Relaxed structures: Immm Ti3B4(001) on Fm-3m Al(110)

9 cells of Ti3B4(001) on 8 of Al(110), with [010] along [1-1-2]; the film is strained by +0.9% and −0.2% in the plane and +0.1% along its normal. The learned potential PET-MAD placed the film on the substrate, for up to three pairs of terminations. DFT then relaxed up to 6 Å on each side of the interface, with the rest of the substrate held and the rest of the film rigid, and the same atoms of each slab alone.

The interface (72 Al, 72 B and 54 Ti atoms), relaxed in r2SCAN+rVV10:
198
Lattice="5.6254 7.9555 0 -5.6254 7.9555 0 0 0 38.4" pbc="T T F"
Al 0 0.001 6.697
Al -2.813 3.978 6.697
Al 0 3.978 6.697
Al 2.812 3.978 6.697
Al -2.813 7.956 6.697
Al 0 7.956 6.697
Al 2.812 7.956 6.697
Al 0 11.934 6.697
Al 1.405 1.988 8.016
Al -1.407 5.965 8.016
Al 1.405 5.965 8.016
Al 4.218 5.965 8.016
Al -1.407 9.943 8.016
Al 1.405 9.943 8.016
Al 4.218 9.943 8.016
Al 1.406 13.921 8.016
Al -2.812 3.976 9.489
Al 0.001 3.976 9.489
Al -5.624 7.954 9.489
Al -2.812 7.954 9.489
Al 0.001 7.954 9.489
Al 2.814 7.954 9.489
Al -2.812 11.932 9.489
Al 0.001 11.932 9.489
Al -1.405 1.987 10.859
Al -4.218 5.965 10.859
Al -1.405 5.965 10.859
Al 1.407 5.965 10.859
Al -4.218 9.943 10.859
Al -1.405 9.943 10.859
Al 1.407 9.943 10.859
Al -1.405 13.92 10.859
Al 0 0 12.299
Al -2.813 3.978 12.299
Al 0 3.978 12.299
Al 2.813 3.978 12.299
Al -2.813 7.956 12.299
Al 0 7.955 12.299
Al 2.813 7.956 12.299
Al 0 11.933 12.299
Al -1.401 5.949 13.673
Al 4.195 9.924 13.707
Al 1.388 13.911 13.676
Al 1.412 2.045 13.806
Al 1.399 5.984 13.816
Al 4.199 6.005 13.824
Al 1.392 9.92 13.84
Al -1.401 9.966 13.76
Al -2.808 8.017 15.087
Al -0.009 3.965 15.242
Al 0.013 7.971 15.224
Al 5.599 7.978 15.208
Al 2.756 11.889 15.221
Al -0.089 11.973 15.21
Al 2.783 4.035 15.28
Al 2.788 7.871 15.426
Al -1.581 6.043 16.343
Al -1.367 1.972 16.429
Al 1.307 13.963 16.358
Al 1.314 5.908 16.717
Al -3.954 9.801 16.688
Al 1.122 10.052 16.726
Al -1.461 11.191 17.442
Al -1.264 8.645 17.557
Al -0.081 0.753 18.402
Al 1.768 3.788 18.447
Al 3.699 6.282 18.392
Al 1.244 7.97 18.435
Al 0.6 12.495 18.443
Al -0.683 5.273 18.55
Al -3.2 7.079 18.476
Al 3.027 10.814 18.495
Ti -3.45 9.369 19.938
Ti 0.797 10.23 19.962
Ti -1.618 12.018 20.046
Ti -0.382 3.131 20.064
Ti -2.881 4.93 20.111
Ti 1.497 5.841 20.052
Ti -1.009 7.585 20.064
Ti 3.384 8.47 20.062
Ti 0.244 14.647 20.068
B -0.054 0.957 20.793
B 1.811 3.607 20.791
B -0.687 5.371 20.832
B 3.679 6.264 20.81
B -3.188 7.146 20.81
B 1.181 8.036 20.802
B -1.319 9.798 20.837
B 3.044 10.667 20.809
B 0.551 12.444 20.809
B 0.562 4.485 21.69
B -1.94 6.262 21.701
B 2.434 7.154 21.691
B -4.429 8.043 21.67
B -0.07 8.916 21.685
B 4.306 9.789 21.688
B -2.57 10.679 21.676
B 1.789 11.543 21.683
B -0.696 13.332 21.693
Ti 0.878 2.279 22.551
Ti -1.634 4.044 22.573
Ti 2.744 4.935 22.559
Ti 0.246 6.703 22.566
Ti 4.625 7.588 22.567
Ti -2.253 8.48 22.561
Ti 2.112 9.356 22.556
Ti -0.387 11.115 22.562
Ti 1.493 13.774 22.569
B -4.441 8.033 23.45
B 0.56 4.49 23.457
B -1.941 6.264 23.463
B 2.433 7.147 23.457
B -0.066 8.914 23.457
B 4.308 9.793 23.456
B -2.572 10.681 23.453
B 1.802 11.559 23.455
B -0.698 13.328 23.458
B -0.066 0.957 24.369
B 1.807 3.607 24.372
B -0.692 5.376 24.373
B 3.681 6.261 24.372
B -3.193 7.148 24.373
B 1.181 8.029 24.372
B -1.32 9.797 24.368
B 3.055 10.678 24.37
B 0.554 12.445 24.372
Ti -0.381 3.167 25.102
Ti -2.881 4.935 25.102
Ti 1.494 5.818 25.102
Ti -1.006 7.586 25.102
Ti 3.369 8.47 25.102
Ti -3.506 9.354 25.102
Ti 0.869 10.238 25.102
Ti -1.631 12.006 25.102
Ti 0.244 14.658 25.102
Ti -0.068 0.956 26.875
Ti 1.807 3.608 26.875
Ti -0.693 5.376 26.875
Ti 3.682 6.26 26.875
Ti -3.193 7.144 26.875
Ti 1.182 8.028 26.875
Ti -1.318 9.796 26.875
Ti 3.057 10.68 26.875
Ti 0.557 12.448 26.875
B -0.38 3.168 27.595
B -2.88 4.936 27.595
B 1.496 5.82 27.595
B -1.005 7.588 27.595
B 3.371 8.472 27.595
B -3.505 9.356 27.595
B 0.871 10.24 27.595
B -1.63 12.008 27.595
B 0.246 14.66 27.595
B 0.87 2.284 28.508
B -1.63 4.051 28.508
B 2.745 4.935 28.508
B 0.245 6.703 28.508
B 4.62 7.587 28.508
B -2.255 8.471 28.508
B 2.12 9.355 28.508
B -0.38 11.123 28.508
B 1.495 13.775 28.508
Ti 0.557 4.494 29.405
Ti -1.943 6.261 29.405
Ti 2.432 7.146 29.405
Ti -4.444 8.029 29.405
Ti -0.068 8.913 29.405
Ti 4.307 9.797 29.405
Ti -2.568 10.681 29.405
Ti 1.807 11.565 29.405
Ti -0.693 13.333 29.405
B 0.869 2.284 30.276
B -1.631 4.052 30.276
B 2.744 4.936 30.276
B 0.244 6.704 30.276
B 4.619 7.588 30.276
B -2.256 8.472 30.276
B 2.119 9.356 30.276
B -0.381 11.124 30.276
B 1.494 13.776 30.276
B -0.38 3.169 31.209
B -2.88 4.937 31.209
B 1.495 5.821 31.209
B -1.005 7.589 31.209
B 3.37 8.472 31.209
B -3.505 9.356 31.209
B 0.87 10.24 31.209
B -1.63 12.008 31.209
B 0.245 14.66 31.209
Ti -0.069 0.96 31.866
Ti 1.806 3.611 31.866
Ti -0.694 5.379 31.866
Ti 3.681 6.263 31.866
Ti -3.194 7.147 31.866
Ti 1.181 8.031 31.866
Ti -1.319 9.799 31.866
Ti 3.056 10.683 31.866
Ti 0.556 12.451 31.866

The strained slab of Immm Ti3B4(001) alone (72 B and 54 Ti atoms), relaxed in r2SCAN+rVV10:
126
Lattice="5.6254 7.9555 0 -5.6254 7.9555 0 0 0 25.6" pbc="T T F"
Ti -0.393 3.185 6.925
Ti -2.894 4.953 6.925
Ti 1.482 5.837 6.925
Ti -1.018 7.605 6.925
Ti 3.357 8.489 6.925
Ti -3.519 9.373 6.925
Ti 0.857 10.257 6.925
Ti -1.643 12.025 6.925
Ti 0.232 14.677 6.925
B -0.081 0.975 7.605
B 1.794 3.627 7.605
B -0.706 5.395 7.605
B 3.669 6.279 7.605
B -3.206 7.163 7.605
B 1.169 8.047 7.605
B -1.331 9.815 7.605
B 3.044 10.699 7.605
B 0.544 12.467 7.605
B 0.544 4.511 8.51
B -1.956 6.279 8.51
B 2.419 7.163 8.51
B -4.456 8.047 8.51
B -0.081 8.931 8.51
B 4.295 9.815 8.51
B -2.581 10.699 8.51
B 1.794 11.583 8.51
B -0.706 13.351 8.51
Ti 0.857 2.301 9.388
Ti -1.644 4.069 9.388
Ti 2.732 4.953 9.388
Ti 0.231 6.721 9.388
Ti 4.607 7.605 9.388
Ti -2.269 8.489 9.388
Ti 2.107 9.373 9.388
Ti -0.393 11.141 9.388
Ti 1.482 13.793 9.388
B 0.544 4.511 10.279
B -1.956 6.279 10.279
B 2.419 7.163 10.279
B -4.456 8.047 10.279
B -0.081 8.931 10.279
B 4.294 9.815 10.279
B -2.581 10.699 10.279
B 1.794 11.583 10.279
B -0.706 13.35 10.279
B -0.081 0.975 11.2
B 1.794 3.627 11.2
B -0.706 5.395 11.2
B 3.67 6.279 11.2
B -3.206 7.163 11.2
B 1.169 8.047 11.2
B -1.331 9.815 11.2
B 3.044 10.699 11.2
B 0.544 12.467 11.2
Ti -0.393 3.185 11.914
Ti -2.894 4.953 11.914
Ti 1.482 5.837 11.914
Ti -1.018 7.605 11.914
Ti 3.357 8.489 11.914
Ti -3.519 9.373 11.914
Ti 0.857 10.257 11.914
Ti -1.644 12.025 11.914
Ti 0.231 14.677 11.914
Ti -0.08 0.975 13.686
Ti 1.795 3.627 13.686
Ti -0.706 5.395 13.686
Ti 3.67 6.279 13.686
Ti -3.206 7.163 13.686
Ti 1.17 8.046 13.686
Ti -1.331 9.814 13.686
Ti 3.045 10.698 13.686
Ti 0.544 12.466 13.686
B -0.392 3.187 14.406
B -2.892 4.955 14.406
B 1.483 5.839 14.406
B -1.017 7.607 14.406
B 3.358 8.491 14.406
B -3.517 9.374 14.406
B 0.858 10.258 14.406
B -1.642 12.026 14.406
B 0.233 14.678 14.406
B 0.857 2.302 15.32
B -1.643 4.07 15.32
B 2.733 4.954 15.32
B 0.233 6.722 15.32
B 4.608 7.606 15.32
B -2.268 8.49 15.32
B 2.108 9.374 15.32
B -0.393 11.142 15.32
B 1.482 13.793 15.32
Ti 0.544 4.512 16.217
Ti -1.956 6.28 16.217
Ti 2.419 7.164 16.217
Ti -4.456 8.048 16.217
Ti -0.081 8.932 16.217
Ti 4.295 9.816 16.217
Ti -2.581 10.7 16.217
Ti 1.795 11.584 16.217
Ti -0.706 13.352 16.217
B 0.857 2.303 17.087
B -1.643 4.071 17.087
B 2.732 4.955 17.087
B 0.232 6.723 17.087
B 4.607 7.607 17.087
B -2.268 8.491 17.087
B 2.107 9.374 17.087
B -0.393 11.142 17.087
B 1.482 13.794 17.087
B -0.392 3.187 18.021
B -2.893 4.955 18.021
B 1.483 5.839 18.021
B -1.018 7.607 18.021
B 3.358 8.491 18.021
B -3.518 9.375 18.021
B 0.858 10.259 18.021
B -1.642 12.027 18.021
B 0.233 14.679 18.021
Ti -0.081 0.978 18.677
Ti 1.794 3.63 18.677
Ti -0.706 5.398 18.677
Ti 3.669 6.282 18.677
Ti -3.207 7.166 18.677
Ti 1.169 8.05 18.677
Ti -1.331 9.818 18.677
Ti 3.044 10.702 18.677
Ti 0.544 12.469 18.677
